Relaxed surfaces of BaAlGeN3 (P21)

Miller indices refer to the conventional cell with roughly a = 6.0 Å, b = 5.4 Å, c = 5.9 Å, beta = 120.6°. A slab's termination, or an adsorbate's site, needn't be the most stable one. Unless it was free, the lattice is the bulk crystal's, which may come from another functional.

A (100) slab (4 Al, 4 Ba, 4 Ge and 12 N atoms), relaxed in r2SCAN:
24
Lattice="5.3602 0 0 0 5.8812 0 0 0 24.6319" pbc="T T F"
Ba 0.048 4.711 7.804
N 0.782 1.58 7.888
Ge 2.427 1.131 8.372
N 2.84 5.297 8.627
N 3.507 2.381 9.139
Al 5.304 1.933 9.524
Al 2.637 3.897 9.845
N 0.82 3.492 10.266
N 0.049 0.59 10.787
Ge 5.339 4.756 11.358
Ba 2.725 0.982 11.503
N 3.523 4.177 11.554
Ba 0.045 2.054 13.129
N 0.843 4.74 13.078
Ge 2.659 4.16 13.274
N 2.729 2.445 13.845
N 3.5 5.425 14.366
Al 5.317 5.02 14.787
Al 2.624 1.103 15.108
N 0.827 0.655 15.493
N 0.16 3.62 16.005
Ge 5.108 1.905 16.26
N 3.462 1.456 16.744
Ba 2.728 4.206 16.828

A (10-1) slab (4 Al, 4 Ba, 4 Ge and 12 N atoms), relaxed in r2SCAN:
24
Lattice="5.3602 0 0 0 5.9007 0 0 0 24.5832" pbc="T T F"
Ba 2.74 1.169 7.808
N 3.446 4.321 7.881
Al 5.116 4.787 8.358
N 0.141 0.615 8.648
N 0.838 3.507 9.123
Ge 2.652 3.967 9.49
Ge 5.347 1.988 9.854
N 3.515 2.395 10.244
N 2.724 5.272 10.757
Al 2.626 1.104 11.354
N 0.822 1.702 11.523
Ba 0.038 4.932 11.49
N 3.502 1.134 13.061
Ba 2.718 3.805 13.094
Al 5.306 1.732 13.23
N 0.044 3.465 13.827
N 0.835 0.441 14.339
Ge 2.667 0.848 14.729
Ge 5.332 4.77 15.093
N 3.518 5.23 15.46
N 2.821 2.221 15.935
Al 2.436 3.949 16.225
N 0.766 4.416 16.702
Ba 0.06 1.667 16.775

A (100) slab (6 Al, 6 Ba, 6 Ge and 18 N atoms), relaxed in r2SCAN with the first 18 atoms held:
36
Lattice="5.3602 0 0 0 5.8812 0 0 0 29.8012" pbc="T T F"
Ba 2.68 0.986 11.375
Ge 5.33 4.754 11.4
N 3.532 4.156 11.562
N 0.852 4.761 13.069
Ge 2.65 4.163 13.232
Ba 0 2.05 13.257
N 2.689 2.473 13.899
N 3.513 5.457 14.266
Al 5.299 5.034 14.744
Al 2.619 1.038 15.058
N 0.833 0.614 15.535
N 0.008 3.599 15.902
Ba 2.68 4.022 16.544
Ge 5.33 1.909 16.569
N 3.532 1.311 16.732
N 0.852 1.915 18.239
Ge 2.65 1.317 18.401
Ba 0 5.086 18.426
Ba 0.031 4.744 7.844
N 0.771 1.622 7.881
Ge 2.426 1.174 8.321
N 2.811 5.343 8.652
N 3.512 2.418 9.1
Al 5.299 1.952 9.534
Al 2.631 3.912 9.841
N 0.823 3.499 10.283
N 0.006 0.581 10.774
N 2.686 5.491 19.027
N 3.503 2.572 19.518
Al 5.311 2.16 19.96
Al 2.619 4.12 20.267
N 0.832 3.654 20.701
N 0.131 0.729 21.149
Ge 5.106 4.898 21.481
N 3.452 4.449 21.92
Ba 2.711 1.328 21.957
